Relaxed crystal structures

Zr2TiN3 (Immm), relaxed in PBEsol:
{"group": "Immm", "cell": {"a": 3.145, "b": 4.464, "c": 9.431}, "sites": [["Zr", "4i", 0, 0, 0.3346], ["Ti", "2a", 0, 0, 0], ["N", "2d", 0.5, 0, 0.5], ["N", "4j", 0.5, 0, 0.1594]]}
